Relaxed structures from a DFT study of interstitial O in amorphous InGaZnO4

They can include metastable forms and reference structures, such as a clean host or a free molecule. Learned potentials proposed many of the starting structures, and made any amorphous part.

A periodic cell (Ga24In24O97Zn24, charge -2), relaxed in HSE06:
169
Lattice="12.747 0 0 0 12.747 0 0 0 12.747" pbc="T T T"
Ga 2.298 6.043 0.022
In 8.975 1.575 0.13
O 3.132 4.45 0.095
In 7.065 10.115 0.12
O 10.579 6.953 0.168
O 3.627 7.357 0.161
O 6.476 8.089 0.195
O 9.815 3.462 0.296
O 8.236 12.174 0.282
Zn 5.105 1.954 0.443
O 11.007 0.337 0.602
O 6.872 5.192 0.59
Ga 10.145 11.368 0.607
In 3.286 11.709 0.604
O 9.067 9.583 0.67
O 11.902 10.582 1.172
O 1.366 12.659 1.153
O 3.849 0.819 1.438
In 0.13 4.019 1.377
O 1.185 5.858 1.455
Zn 7.099 6.807 1.512
Zn 2.973 8.894 1.457
O 0.949 8.64 1.693
Zn 7.007 3.665 1.764
Zn 3.578 4.057 1.904
Ga 10.487 6.957 1.971
Zn 10.027 3.908 2.124
Zn 12.279 12.418 2.123
O 8.262 1.686 2.204
O 5.204 3.046 2.181
Ga 2.103 1.215 2.316
O 1.845 3.07 2.293
O 6.965 10.281 2.311
O 3.741 10.527 2.419
In 7.782 12.416 2.43
O 11.611 2.784 2.468
O 9.604 11.416 2.532
O 11.3 5.427 2.586
O 8.683 7.173 2.561
In 8.968 9.308 2.805
Ga 12.473 9.568 2.801
O 11 8.453 2.904
O 8.355 4.274 3.065
In 1.394 7.084 3.131
O 3.381 7.808 3.074
Zn 5.061 1.454 3.234
Ga 5.393 10.595 3.229
O 6.279 6.351 3.311
O 0.573 0.896 3.481
O 3.279 5.125 3.534
O 5.914 12.412 3.556
Ga 4.514 6.518 3.749
O 12.058 11.144 3.764
O 3.223 1.504 3.967
Ga 7.986 5.857 4.132
Ga 11.985 2.178 4.163
In 8.51 2.412 4.216
O 1.087 8.983 4.262
Zn 2.968 9.653 4.361
In 2.397 3.469 4.548
O 8.369 0.203 4.564
In 10.122 11.684 4.575
In 11.386 5.303 4.702
O 5.075 9.594 4.729
O 9.006 9.804 4.8
Zn 0.513 12.224 4.813
O 6.52 2.022 4.905
O 10.29 3.358 4.887
O 0.445 6.374 4.852
O 0.349 3.485 5.022
O 9.631 6.39 4.965
O 11.155 0.815 5.079
O 2.407 11.528 5.098
Ga 6.652 0.186 5.381
Ga 3.233 0.382 5.435
O 4.486 6.975 5.524
O 7.546 4.628 5.569
O 3.993 3.587 5.908
Zn 5.9 3.6 5.864
Ga 5.751 8.297 5.891
O 7.368 7.34 5.966
In 0.571 8.039 6.133
In 9.47 8.189 6.068
O 4.875 12.689 6.057
O 11.483 8.949 6.232
O 2.255 1.366 6.618
Zn 3.771 5.565 6.595
Zn 9.623 3.914 6.698
O 10.137 11.728 6.687
O 0.185 12.076 6.735
O 2.271 9.127 6.812
O 11.467 4.964 6.858
Zn 1.865 10.957 6.94
Ga 0.253 3.885 6.993
O 1.975 4.581 7.069
Ga 7.304 5.775 7.108
Zn 11.715 10.61 7.098
O 7.135 12.225 7.095
In 10.873 0.912 7.23
O 5.623 5.024 7.419
O 12.527 2.193 7.534
O 9.291 2.166 7.574
O 5.548 8.94 7.59
Ga 8.631 11.358 7.671
O 8.463 9.52 7.772
In 3.226 2.881 7.853
Ga 1.012 0.686 7.956
O 10.13 7.22 7.984
O 8.625 4.831 8.096
In 5.259 12.422 8.072
O 3.417 6.828 8.245
O 0.346 7.21 8.266
O 4.843 1.703 8.425
In 3.653 8.931 8.411
Ga 11.601 6.025 8.46
O 2.075 11.986 8.551
O 7.02 6.864 8.863
Zn 10.039 8.99 8.872
O 0.159 4.527 8.966
O 11.648 10.057 8.984
O 11.924 0.381 9.132
In 1.833 5.737 9.094
O 1.826 1.944 9.207
In 5.109 5.976 9.2
In 6.937 8.944 9.224
O 4.556 10.82 9.178
O 9.396 11.781 9.261
O 3.503 4.405 9.423
In 8.77 2.84 9.486
In 8.934 6.316 9.634
Zn 0.229 8.709 9.586
O 2.07 9.441 9.786
In 12.605 2.571 9.909
O 6.747 3.323 10.025
Ga 11.257 11.607 10.041
O 6.15 0.122 10.118
Ga 5.646 1.897 10.084
O 10.703 3.182 10.203
O 10.975 6.023 10.244
Ga 1.94 11.28 10.246
O 4.76 8.037 10.386
O 8.908 8.319 10.354
O 6.923 10.418 10.713
Zn 8.152 12.204 10.695
Ga 5.163 11.423 10.835
O 8.755 1.276 10.869
Zn 2.523 1.395 10.99
O 8.683 4.796 11.021
O 1.689 6.609 11.102
O 0.302 11.504 11.105
Zn 3.976 4.079 11.234
O 5.492 5.482 11.196
O 3.215 12.264 11.19
Zn 2.845 8.43 11.297
O 4.321 2.168 11.369
O 12.308 8.51 11.409
O 10.376 10.879 11.524
Ga 10.511 4.397 11.587
O 0.776 1.916 11.68
Ga 7.046 4.267 11.753
Zn 12.288 6.563 11.774
In 10.232 8.746 11.904
Ga 5.263 7.175 11.992
O 12.258 4.656 12.265
Zn 0.002 0.317 12.36
O 2.416 9.922 12.543
Zn 0.422 9.845 12.642
O 5.231 11.159 12.636
O 6.886 2.595 12.695
